Relaxed structures from a DFT study of CH3N(CH2)NH2 adsorbed on Ru(0001)

They can include metastable forms and reference structures, such as a clean host or a free molecule. Learned potentials proposed many of the starting structures, and made any amorphous part.

A slab (C2H7N2Ru64), relaxed in rev-vdW-DF2 with the first 32 atoms held:
75
Lattice="10.8425 0 0 -5.4212 9.3898 0 0 0 25" pbc="T T F"
Ru 0 1.565 6
Ru 2.711 1.565 6
Ru 5.421 1.565 6
Ru 8.132 1.565 6
Ru -1.355 3.912 6
Ru 1.355 3.912 6
Ru 4.066 3.912 6
Ru 6.777 3.912 6
Ru -2.711 6.26 6
Ru 0 6.26 6
Ru 2.711 6.26 6
Ru 5.421 6.26 6
Ru -4.066 8.607 6
Ru -1.355 8.607 6
Ru 1.355 8.607 6
Ru 4.066 8.607 6
Ru 1.355 0.783 8.138
Ru 4.066 0.783 8.138
Ru 6.777 0.783 8.138
Ru 9.487 0.783 8.138
Ru 0 3.13 8.138
Ru 2.711 3.13 8.138
Ru 5.421 3.13 8.138
Ru 8.132 3.13 8.138
Ru -1.355 5.477 8.138
Ru 1.355 5.477 8.138
Ru 4.066 5.477 8.138
Ru 6.777 5.477 8.138
Ru -2.711 7.825 8.138
Ru 0 7.825 8.138
Ru 2.711 7.825 8.138
Ru 5.421 7.825 8.138
Ru 0.005 1.553 10.246
Ru 2.717 1.559 10.273
Ru 5.426 1.563 10.267
Ru 8.14 1.56 10.264
Ru -1.344 3.9 10.265
Ru 1.354 3.904 10.251
Ru 4.075 3.908 10.265
Ru 6.781 3.909 10.272
Ru -2.703 6.263 10.28
Ru 0.011 6.264 10.271
Ru 2.716 6.264 10.266
Ru 5.431 6.256 10.268
Ru -4.056 8.605 10.269
Ru -1.345 8.605 10.277
Ru 1.36 8.604 10.268
Ru 4.07 8.605 10.274
Ru 1.351 0.761 12.323
Ru 4.081 0.769 12.335
Ru 6.774 0.784 12.339
Ru 9.487 0.78 12.328
Ru 5.44 3.131 12.332
Ru 8.106 3.118 12.327
Ru -1.383 5.479 12.324
Ru 4.113 5.51 12.311
Ru 6.775 5.477 12.333
Ru -2.712 7.845 12.339
Ru -0.001 7.848 12.334
Ru 2.724 7.84 12.334
Ru 5.426 7.828 12.334
Ru 2.72 3.138 12.361
Ru -0.036 3.154 12.368
Ru 1.38 5.471 12.36
C 0.064 3.965 14.342
N 2.417 3.715 14.443
N 1.346 4.711 14.435
H -0.734 4.684 14.613
H 3.284 4.179 14.75
H 2.183 2.957 15.107
H 0.032 3.149 15.097
H 0.651 6.356 15.521
C 1.454 5.613 15.599
H 2.419 6.139 15.559
H 1.355 5.041 16.539

A slab (C2H7N2Ru64), relaxed in rev-vdW-DF2 with the first 32 atoms held:
75
Lattice="10.8425 0 0 -5.4212 9.3898 0 0 0 25" pbc="T T F"
Ru 0 1.565 6
Ru 2.711 1.565 6
Ru 5.421 1.565 6
Ru 8.132 1.565 6
Ru -1.355 3.912 6
Ru 1.355 3.912 6
Ru 4.066 3.912 6
Ru 6.777 3.912 6
Ru -2.711 6.26 6
Ru 0 6.26 6
Ru 2.711 6.26 6
Ru 5.421 6.26 6
Ru -4.066 8.607 6
Ru -1.355 8.607 6
Ru 1.355 8.607 6
Ru 4.066 8.607 6
Ru 1.355 0.783 8.138
Ru 4.066 0.783 8.138
Ru 6.777 0.783 8.138
Ru 9.487 0.783 8.138
Ru 0 3.13 8.138
Ru 2.711 3.13 8.138
Ru 5.421 3.13 8.138
Ru 8.132 3.13 8.138
Ru -1.355 5.477 8.138
Ru 1.355 5.477 8.138
Ru 4.066 5.477 8.138
Ru 6.777 5.477 8.138
Ru -2.711 7.825 8.138
Ru 0 7.825 8.138
Ru 2.711 7.825 8.138
Ru 5.421 7.825 8.138
Ru -0.008 1.571 10.261
Ru 2.72 1.566 10.273
Ru 5.432 1.567 10.265
Ru 8.138 1.555 10.268
Ru -1.342 3.907 10.272
Ru 1.366 3.906 10.267
Ru 4.072 3.905 10.264
Ru 6.781 3.908 10.274
Ru -2.708 6.257 10.258
Ru 0.006 6.257 10.262
Ru 2.718 6.256 10.271
Ru 5.43 6.259 10.264
Ru -4.054 8.595 10.268
Ru -1.359 8.602 10.274
Ru 1.36 8.601 10.268
Ru 4.075 8.602 10.268
Ru 1.328 0.792 12.317
Ru 6.8 0.782 12.322
Ru 9.481 0.78 12.327
Ru 0.004 3.134 12.331
Ru 5.436 3.146 12.332
Ru 8.136 3.125 12.332
Ru 2.713 3.158 12.327
Ru -1.35 5.454 12.318
Ru 1.361 5.473 12.333
Ru 4.071 5.472 12.336
Ru 6.772 5.463 12.328
Ru 0.039 7.809 12.318
Ru 2.719 7.822 12.338
Ru 5.41 7.809 12.328
Ru 4.079 0.785 12.375
Ru -2.695 7.812 12.392
H 1.381 0.695 14.348
N 4.092 0.595 14.58
C -2.382 7.851 14.572
H 5.014 0.189 14.795
H -1.436 7.317 14.768
H 4.064 1.52 15.027
H -3.196 7.283 15.045
N -2.318 9.145 15.219
C 1.863 0.447 15.357
H 1.988 1.403 15.885
H -4.278 9.199 15.883

A slab (C2H7N2Ru64), relaxed in rev-vdW-DF2 with the first 32 atoms held:
75
Lattice="10.8425 0 0 -5.4212 9.3898 0 0 0 25" pbc="T T F"
Ru 0 1.565 6
Ru 2.711 1.565 6
Ru 5.421 1.565 6
Ru 8.132 1.565 6
Ru -1.355 3.912 6
Ru 1.355 3.912 6
Ru 4.066 3.912 6
Ru 6.777 3.912 6
Ru -2.711 6.26 6
Ru 0 6.26 6
Ru 2.711 6.26 6
Ru 5.421 6.26 6
Ru -4.066 8.607 6
Ru -1.355 8.607 6
Ru 1.355 8.607 6
Ru 4.066 8.607 6
Ru 1.355 0.783 8.138
Ru 4.066 0.783 8.138
Ru 6.777 0.783 8.138
Ru 9.487 0.783 8.138
Ru 0 3.13 8.138
Ru 2.711 3.13 8.138
Ru 5.421 3.13 8.138
Ru 8.132 3.13 8.138
Ru -1.355 5.477 8.138
Ru 1.355 5.477 8.138
Ru 4.066 5.477 8.138
Ru 6.777 5.477 8.138
Ru -2.711 7.825 8.138
Ru 0 7.825 8.138
Ru 2.711 7.825 8.138
Ru 5.421 7.825 8.138
Ru 8.133 1.565 10.247
Ru -0.001 1.559 10.262
Ru 2.729 1.563 10.267
Ru 5.428 1.556 10.275
Ru -1.347 3.902 10.274
Ru 1.367 3.905 10.262
Ru 4.071 3.913 10.272
Ru 6.789 3.911 10.271
Ru 5.432 6.247 10.279
Ru -2.705 6.259 10.271
Ru 0.008 6.253 10.267
Ru 2.721 6.256 10.267
Ru -4.051 8.604 10.26
Ru -1.351 8.602 10.266
Ru 1.367 8.607 10.267
Ru 4.068 8.611 10.267
Ru 4.097 0.78 12.331
Ru 6.782 0.778 12.33
Ru 2.735 3.144 12.324
Ru 5.424 3.126 12.332
Ru 8.138 3.125 12.33
Ru -0.001 3.154 12.322
Ru -1.353 5.479 12.335
Ru 1.357 5.468 12.331
Ru 4.064 5.461 12.333
Ru 6.796 5.454 12.334
Ru -2.68 7.8 12.325
Ru -0.002 7.819 12.331
Ru 2.676 7.799 12.328
Ru 5.396 7.823 12.35
Ru 9.511 0.724 12.394
Ru 1.372 0.797 12.358
C 5.02 9.325 14.191
H 5.274 8.214 14.315
N 0.854 0.681 14.472
H -0.315 2.312 14.632
H -3.385 8.388 14.933
H 9.697 0.087 14.996
H 1.287 2.577 14.977
N 0.505 1.924 15.139
C -3.637 9.361 15.381
H 2.704 0.562 15.481
H -4.118 9.23 16.364
